Relaxed crystal structures

AgZn2AlO4 (I-42m), relaxed in HSE06:
{"group": "I-42m", "cell": {"a": 4.813, "c": 8.448}, "sites": [["Ag", "2a", 0, 0, 0], ["Zn", "4d", 0, 0.5, 0.25], ["Al", "2b", 0, 0, 0.5], ["O", "8i", 0.2023, 0.2023, 0.3688]]}

Zn2AlTaN4 (I-42m), relaxed in HSE06:
{"group": "I-42m", "cell": {"a": 4.572, "c": 9.165}, "sites": [["Ta", "2a", 0, 0, 0], ["Zn", "4d", 0, 0.5, 0.25], ["Al", "2b", 0, 0, 0.5], ["N", "8i", 0.2462, 0.2462, 0.386]]}

IrZnAl (I4mm), relaxed in HSE06:
{"group": "I4mm", "cell": {"a": 3.101, "c": 8.571}, "sites": [["Ir", "2a", 0, 0, 0], ["Al", "2a", 0, 0, 0.3465], ["Zn", "2a", 0, 0, 0.6747]]}

TaOsZnAl (F-43m), relaxed in HSE06:
{"group": "F-43m", "cell": {"a": 6.198}, "sites": [["Al", "4a", 0, 0, 0], ["Ta", "4b", 0.5, 0.5, 0.5], ["Os", "4c", 0.25, 0.25, 0.25], ["Zn", "4d", 0.75, 0.75, 0.75]]}

LuZnAlC2 (P3m1), relaxed in HSE06:
{"group": "P3m1", "cell": {"a": 3.488, "c": 5.881}, "sites": [["Lu", "1a", 0, 0, 0], ["C", "1b", "1/3", "2/3", 0.2418], ["C", "1c", "2/3", "1/3", 0.7236], ["Al", "1b", "1/3", "2/3", 0.6131], ["Zn", "1c", "2/3", "1/3", 0.3416]]}

ZnGaAlHfN4 (I-4), relaxed in HSE06:
{"group": "I-4", "cell": {"a": 4.645, "c": 8.996}, "sites": [["Hf", "2a", 0, 0, 0], ["Al", "2b", 0, 0, 0.5], ["Zn", "2c", 0, 0.5, 0.25], ["Ga", "2d", 0, 0.5, 0.75], ["N", "8g", 0.2466, 0.2257, 0.3784]]}

Zn2AlTaN4 (I-4), relaxed in HSE06:
{"group": "I-4", "cell": {"a": 4.601, "c": 9.093}, "sites": [["Ta", "2a", 0, 0, 0], ["Zn", "2b", 0, 0, 0.5], ["Zn", "2c", 0, 0.5, 0.25], ["Al", "2d", 0, 0.5, 0.75], ["N", "8g", 0.2776, 0.2441, 0.3731]]}

CuZnAlWN4 (I-4), relaxed in HSE06:
{"group": "I-4", "cell": {"a": 4.574, "c": 8.973}, "sites": [["W", "2a", 0, 0, 0], ["Cu", "2b", 0, 0, 0.5], ["Zn", "2c", 0, 0.5, 0.25], ["Al", "2d", 0, 0.5, 0.75], ["N", "8g", 0.2885, 0.2551, 0.3737]]}

ZnAlReN4 (I-4), relaxed in HSE06:
{"group": "I-4", "cell": {"a": 4.71, "c": 8.394}, "sites": [["Re", "2a", 0, 0, 0], ["Zn", "2c", 0, 0.5, 0.25], ["Al", "2d", 0, 0.5, 0.75], ["N", "8g", 0.3012, 0.2663, 0.373]]}

Zn2AlTaN4 (Pc), relaxed in HSE06:
{"group": "Pn", "cell": {"a": 6.534, "b": 5.641, "c": 5.23, "beta": 90.26}, "sites": [["Ta", "2a", 0, 0.8313, 0], ["Zn", "2a", 0.4985, 0.8304, -0.0009], ["Al", "2a", 0.2485, 0.333, -0.0004], ["Zn", "2a", 0.7511, 0.3383, -0.0012], ["N", "2a", 0.9837, 0.8185, 0.3696], ["N", "2a", 0.5153, 0.8383, 0.3934], ["N", "2a", 0.2591, 0.3207, 0.3603], ["N", "2a", 0.739, 0.3489, 0.394]]}

Zn2AlTaN4 (Pm), relaxed in HSE06:
{"group": "Pm", "cell": {"a": 5.478, "b": 3.02, "c": 5.24, "beta": 88.1}, "sites": [["Ta", "1a", 0, 0, 0], ["Al", "1b", 0.5015, 0.5, 0.0031], ["Zn", "1a", 0.687, 0, 0.4599], ["Zn", "1b", 0.2145, 0.5, 0.4539], ["N", "1a", 0.3851, 0, 0.2425], ["N", "1b", 0.8876, 0.5, 0.2604], ["N", "1a", 0.6911, 0, 0.8317], ["N", "1b", 0.1932, 0.5, 0.8261]]}

Zn2AlTaN4 (Pna21), relaxed in HSE06:
{"group": "Pna2_1", "cell": {"a": 11.274, "b": 6.533, "c": 5.231}, "sites": [["Ta", "4a", 0.4157, 0.7461, 0], ["Zn", "4a", 0.4151, 0.2508, -0.0003], ["Al", "4a", 0.168, 0.9966, -0.0001], ["Zn", "4a", 0.1678, 0.4988, -0.0005], ["N", "4a", 0.4089, 0.7316, 0.3696], ["N", "4a", 0.4185, 0.2619, 0.3945], ["N", "4a", 0.1635, 0.0096, 0.361], ["N", "4a", 0.1717, 0.4896, 0.3937]]}
